Relaxed structures from a DFT study of a free-standing 1.15 nm thick (111) film of Al (Fm-3m); 5 atomic layers, with 7.3 F atoms/nm² adsorbed in an ordered layer on the top face

They can include metastable forms, forms that only their symmetry keeps from distorting, and reference structures, such as a clean host or a free molecule. Many lattices were held, and may come from another functional.

A film (10 Al and 1 F atoms), relaxed in PBEsol:
11
Lattice="4.2303 2.4424 0 -1.4101 2.4424 0 0 0 24.2" pbc="T T F"
Al 1.432 0.831 7.347
Al 2.854 3.277 7.374
Al 0.028 0.052 9.73
Al 1.424 2.482 9.704
Al 0.018 1.715 12.041
Al 2.802 1.696 12.029
Al 2.819 3.414 14.292
Al 1.381 1.002 14.426
Al 4.209 2.447 16.645
Al 1.428 2.674 16.687
F -0.009 2.418 17.947

A film (10 Al and 1 F atoms), relaxed in PBEsol:
11
Lattice="4.2303 2.4424 0 -1.4101 2.4424 0 0 0 24.2" pbc="T T F"
Al 2.907 3.297 7.447
Al 0.097 3.301 7.473
Al -1.315 2.483 9.801
Al 1.518 2.496 9.831
Al 0.096 1.64 12.125
Al 1.54 4.108 12.139
Al 0.146 3.289 14.381
Al 2.942 3.312 14.522
Al 1.585 2.277 16.744
Al -1.195 2.507 16.778
F 3.015 2.252 18.04

A film (10 Al and 1 F atoms), relaxed in PBEsol:
11
Lattice="4.2303 2.4424 0 -1.4101 2.4424 0 0 0 24.2" pbc="T T F"
Al 1.474 0.862 7.3
Al 2.883 3.305 7.339
Al 1.484 2.495 9.648
Al 0.089 0.066 9.706
Al 0.109 1.705 12.048
Al 2.88 1.672 11.954
Al 2.877 3.301 14.206
Al 1.53 0.896 14.518
Al 4.074 2.365 16.496
Al 1.262 2.369 17.111
F 1.956 1.14 18.383

A film (10 Al and 1 F atoms), relaxed in PBEsol:
11
Lattice="4.2303 2.4424 0 -1.4101 2.4424 0 0 0 24.2" pbc="T T F"
Al 0.085 3.305 7.272
Al 2.902 3.303 7.305
Al 1.51 2.499 9.618
Al -1.296 2.508 9.667
Al 1.506 4.126 11.92
Al 0.139 1.708 12.006
Al 2.913 3.31 14.185
Al 0.16 3.349 14.447
Al 4.19 2.419 16.458
Al 1.378 2.424 17.034
F 2.077 1.199 18.308

A film (10 Al and 1 F atoms), relaxed in PBEsol:
11
Lattice="4.2303 2.4424 0 -1.4101 2.4424 0 0 0 24.2" pbc="T T F"
Al 1.488 0.915 7.312
Al 2.898 3.358 7.362
Al 0.106 0.117 9.728
Al 1.493 2.546 9.661
Al 2.881 1.72 11.972
Al 0.119 1.753 12.075
Al 2.879 3.347 14.211
Al 1.528 0.938 14.592
Al 3.984 2.356 16.518
Al 1.171 2.361 17.184
F 1.861 1.131 18.452

A film (10 Al and 1 F atoms), relaxed in r2SCAN:
11
Lattice="4.2303 2.4424 0 -1.4101 2.4424 0 0 0 24.2" pbc="T T F"
Al 1.523 0.936 7.363
Al 2.934 3.378 7.42
Al 1.51 2.556 9.692
Al 0.123 0.127 9.758
Al 2.888 1.723 11.973
Al 0.119 1.753 12.08
Al 2.869 3.341 14.19
Al 1.508 0.927 14.557
Al 3.953 2.338 16.471
Al 1.147 2.347 17.157
F 1.834 1.115 18.407

A film (10 Al and 1 F atoms), relaxed in r2SCAN:
11
Lattice="4.2303 2.4424 0 -1.4101 2.4424 0 0 0 24.2" pbc="T T F"
Al 0.037 3.244 7.401
Al 2.867 3.258 7.428
Al 1.443 2.419 9.744
Al -1.361 2.426 9.768
Al 0.06 1.606 12.076
Al 1.443 4.038 12.061
Al 2.899 3.226 14.314
Al 0.098 3.181 14.445
Al 1.557 2.389 16.693
Al 4.138 2.485 16.652
F 0.622 1.267 17.927
